Relaxed surfaces of ScZr2Ni2 (C2/m)

Miller indices refer to the conventional cell with roughly a = 12.7 Å, b = 3.3 Å, c = 9.0 Å, beta = 107.6°. A slab's termination, or an adsorbate's site, needn't be the most stable one. Unless it was free, the lattice is the bulk crystal's, which may come from another functional.

A (001) slab (8 Ni, 4 Sc and 8 Zr atoms), relaxed in r2SCAN:
20
Lattice="3.3427 0 0 -1.6714 6.2206 0 0 0 30.258" pbc="T T F"
Zr 1.671 5.407 7.694
Zr 1.671 2.033 7.927
Ni 0 3.733 8.725
Ni 0 6.2 9.476
Sc 0 1.665 10.788
Sc 1.671 4.553 10.828
Ni 1.671 0.078 12.082
Ni 1.671 2.534 12.846
Zr 0 4.274 13.695
Zr 0 0.951 14.116
Zr 1.671 2.887 16.142
Zr 0 5.784 16.563
Ni 0 1.304 17.412
Ni 0 3.76 18.176
Sc 1.671 5.506 19.43
Sc 1.671 2.173 19.47
Ni 0 3.858 20.782
Ni 1.671 0.105 21.533
Zr 0 1.804 22.331
Zr 1.671 4.652 22.564

A (10-1) slab (12 Ni, 6 Sc and 12 Zr atoms), relaxed in r2SCAN:
30
Lattice="3.3427 0 0 0 13.2646 0 0 0 26.8843" pbc="T T F"
Zr 0 10.709 7.724
Sc 0 1.26 8.335
Ni 1.671 12.396 8.515
Zr 0 4.98 8.867
Ni 1.671 3.222 9.302
Ni 1.671 10.022 9.524
Zr 0 8.095 9.965
Ni 1.671 0.916 10.324
Sc 0 12.044 10.549
Zr 0 2.89 11.304
Zr 1.671 5.641 11.49
Sc 1.671 9.761 12.33
Ni 0 7.655 12.474
Zr 1.671 0.398 12.874
Ni 0 11.788 13.35
Ni 0 5.307 13.535
Zr 1.671 3.432 14.01
Ni 0 9.44 14.41
Sc 1.671 7.334 14.554
Zr 1.671 11.454 15.394
Zr 0 0.94 15.58
Sc 0 5.051 16.336
Ni 1.671 2.915 16.561
Zr 0 9 16.919
Ni 1.671 7.074 17.36
Ni 1.671 0.609 17.582
Zr 0 12.115 18.017
Ni 1.671 4.7 18.37
Sc 0 2.571 18.549
Zr 0 6.387 19.161

A (20-3) slab (16 Ni, 8 Sc and 16 Zr atoms), relaxed in r2SCAN:
40
Lattice="3.3427 0 0 1.6714 18.4332 0 0 0 28.7011" pbc="T T F"
Zr 3.343 10.955 7.715
Ni 1.671 12.362 8.918
Sc 3.343 14.457 9.224
Ni 1.671 9.809 9.315
Zr 3.343 7.935 9.382
Zr 1.671 5.233 10.648
Ni 1.671 16.115 10.614
Zr 3.343 17.921 10.559
Sc 3.343 11.501 10.8
Ni 1.671 13.646 11.092
Ni 3.343 6.815 11.731
Sc 1.671 8.906 12.094
Zr 1.671 2.268 12.291
Ni 3.343 4.251 12.311
Zr 3.343 15.342 12.491
Zr 1.671 17.979 13.259
Zr 1.671 12.56 13.447
Ni 3.343 10.635 13.507
Sc 1.671 6.041 13.785
Ni 3.343 8.116 14.058
Ni 1.671 1.282 14.643
Sc 3.343 3.358 14.916
Ni 3.343 17.197 15.194
Zr 1.671 15.272 15.254
Zr 1.671 9.853 15.442
Zr 3.343 12.489 16.21
Ni 1.671 5.147 16.39
Zr 3.343 7.13 16.41
Sc 3.343 0.493 16.607
Ni 1.671 2.583 16.97
Ni 1.671 14.186 17.609
Sc 3.343 16.331 17.902
Zr 3.343 4.166 18.053
Zr 3.343 9.911 18.142
Ni 1.671 11.716 18.087
Zr 1.671 1.464 19.319
Ni 1.671 18.022 19.386
Sc 3.343 13.375 19.477
Ni 1.671 15.469 19.783
Zr 3.343 16.876 20.986

A (20-1) slab (12 Ni, 6 Sc and 12 Zr atoms), relaxed in r2SCAN:
30
Lattice="3.3427 0 0 1.6714 9.4609 0 0 0 31.8528" pbc="T T F"
Zr 3.343 4.359 7.727
Sc 3.343 0.7 8.762
Ni 1.671 2.911 8.796
Zr 1.671 6.05 9.753
Ni 3.343 8.233 9.766
Ni 1.671 1.205 10.665
Zr 3.343 3.464 10.751
Ni 3.343 6.543 11.736
Sc 1.671 8.761 11.7
Zr 1.671 5.094 13.009
Zr 1.671 1.836 13.177
Ni 3.343 0.377 14.438
Sc 3.343 7.617 14.394
Zr 3.343 3.522 15.447
Ni 1.671 5.735 15.505
Ni 1.671 8.141 16.348
Zr 1.671 0.893 16.406
Ni 1.671 4.037 17.415
Sc 3.343 6.258 17.459
Zr 3.343 2.578 18.676
Zr 1.671 8.781 18.844
Ni 3.343 7.332 20.117
Sc 1.671 5.114 20.153
Zr 1.671 0.95 21.102
Ni 3.343 3.209 21.188
Ni 3.343 5.642 22.087
Zr 1.671 7.825 22.1
Ni 3.343 1.503 23.056
Sc 1.671 3.715 23.091
Zr 1.671 0.055 24.125
